Relaxed surfaces of Si7C (P-43m)

Miller indices refer to the conventional cell with roughly a = 5.2 Å. A slab's termination, or an adsorbate's site, needn't be the most stable one. Unless it was free, the lattice is the bulk crystal's, which may come from another functional.

A (320) slab (8 C and 56 Si atoms), relaxed in r2SCAN with the first 22 atoms held:
64
Lattice="5.1721 0 0 0 18.6484 0 0 0 25.196" pbc="T T F"
Si 1.163 2.546 10.625
Si 4.009 11.654 10.769
Si 2.586 4.303 11.163
Si 0 13.628 11.163
Si 4.009 15.601 11.558
Si 1.163 6.061 11.702
Si 2.586 7.89 11.881
C 0 17.214 11.881
Si 1.163 9.719 12.059
Si 4.009 0.178 12.203
Si 0 2.152 12.598
Si 2.586 11.476 12.598
Si 4.009 4.125 12.993
Si 1.163 13.233 13.137
C 0 5.738 13.315
Si 2.586 15.062 13.315
Si 1.163 16.891 13.493
Si 4.009 7.351 13.638
Si 2.586 0 14.032
Si 0 9.324 14.032
Si 4.009 11.298 14.427
Si 1.163 1.757 14.571
Si 2.07 0.857 6.998
Si 2.624 4.664 7.331
Si 1.277 6.571 7.583
Si 1.285 2.839 7.846
Si 4.57 12.456 7.919
C 5.153 14.166 8.128
Si 4.496 15.892 8.14
Si 0.344 18.103 8.148
Si 3.917 1.163 8.618
Si 2.12 8.419 8.577
Si 0.859 10.47 8.84
Si 2.565 12.035 8.964
C 5.017 2.787 9.091
Si 3.962 4.437 9.237
Si 1.416 14 9.338
Si 0.047 6.495 9.613
Si 2.691 15.892 9.66
Si 4 8.492 10.057
Si 1.116 17.514 10.296
Si 2.569 0.674 10.45
C 5.119 10.079 10.521
Si 2.52 3.633 14.719
C 5.158 12.9 14.66
Si 0.978 5.359 15.004
Si 4.053 14.48 15.084
Si 2.516 7.05 15.5
Si 0.213 16.41 15.601
Si 1.227 8.895 15.938
Si 4.263 18.498 15.926
C 0.013 1.576 16.109
Si 2.41 10.84 16.156
Si 0.918 12.624 16.358
Si 3.775 2.912 16.537
Si 4.296 7.034 16.987
Si 2.797 13.979 16.981
Si 0.057 4.839 17.177
C 4.977 8.734 17.151
Si 2.401 18.069 17.161
Si 1.634 1.616 17.285
Si 4.241 10.386 17.46
Si 1.521 15.965 17.528
Si 4.57 12.622 18.193

A (320) slab (8 C and 56 Si atoms), relaxed in r2SCAN with the first 25 atoms held:
64
Lattice="5.1721 0 0 0 18.6484 0 0 0 24.8013" pbc="T T F"
Si 1.163 6.061 10.268
Si 2.586 7.89 10.446
C 0 17.214 10.446
Si 1.163 9.719 10.625
Si 4.009 0.178 10.769
Si 0 2.152 11.163
Si 2.586 11.476 11.163
Si 4.009 4.125 11.558
Si 1.163 13.233 11.702
C 0 5.738 11.881
Si 2.586 15.062 11.881
Si 1.163 16.891 12.059
Si 4.009 7.351 12.203
Si 2.586 0 12.598
Si 0 9.324 12.598
Si 4.009 11.298 12.993
Si 1.163 1.757 13.137
Si 2.586 3.586 13.315
C 0 12.91 13.315
Si 1.163 5.415 13.493
Si 4.009 14.523 13.638
Si 2.586 7.172 14.032
Si 0 16.497 14.032
Si 4.009 18.47 14.427
Si 1.163 8.93 14.571
Si 4.628 17.496 6.908
Si 2.065 8.126 6.957
Si 1.411 14.255 7.591
Si 4.293 1.074 7.705
Si 1.235 10.052 7.884
C 5.06 2.737 8.011
Si 2.273 12.161 7.987
Si 4.426 4.441 8.074
Si 0.325 6.669 8.136
Si 2.816 16.162 8.151
Si 3.89 8.361 8.617
Si 0.948 17.532 8.779
Si 2.459 0.656 9.013
C 4.985 9.957 9.109
Si 1.282 2.583 9.268
Si 4.089 11.665 9.301
Si 2.662 4.404 9.647
Si 0.171 13.676 9.586
Si 4.038 15.646 10.071
C 5.112 1.401 14.673
Si 2.561 10.792 14.754
Si 1.015 12.556 15.011
Si 3.994 2.989 15.142
Si 2.591 14.231 15.511
Si 0.084 4.958 15.599
Si 1.38 16.138 15.858
Si 4.06 7.072 16.008
C 0.081 8.696 16.16
Si 2.548 18.096 16.223
Si 0.844 1.008 16.354
Si 2.11 3.055 16.638
Si 3.858 10.106 16.596
Si 4.406 14.244 16.951
C 5.094 15.976 17.031
Si 1.804 8.574 17.165
Si 0.189 12.059 17.238
Si 4.535 17.679 17.294
Si 1.312 4.917 17.65
Si 2.807 6.713 17.994
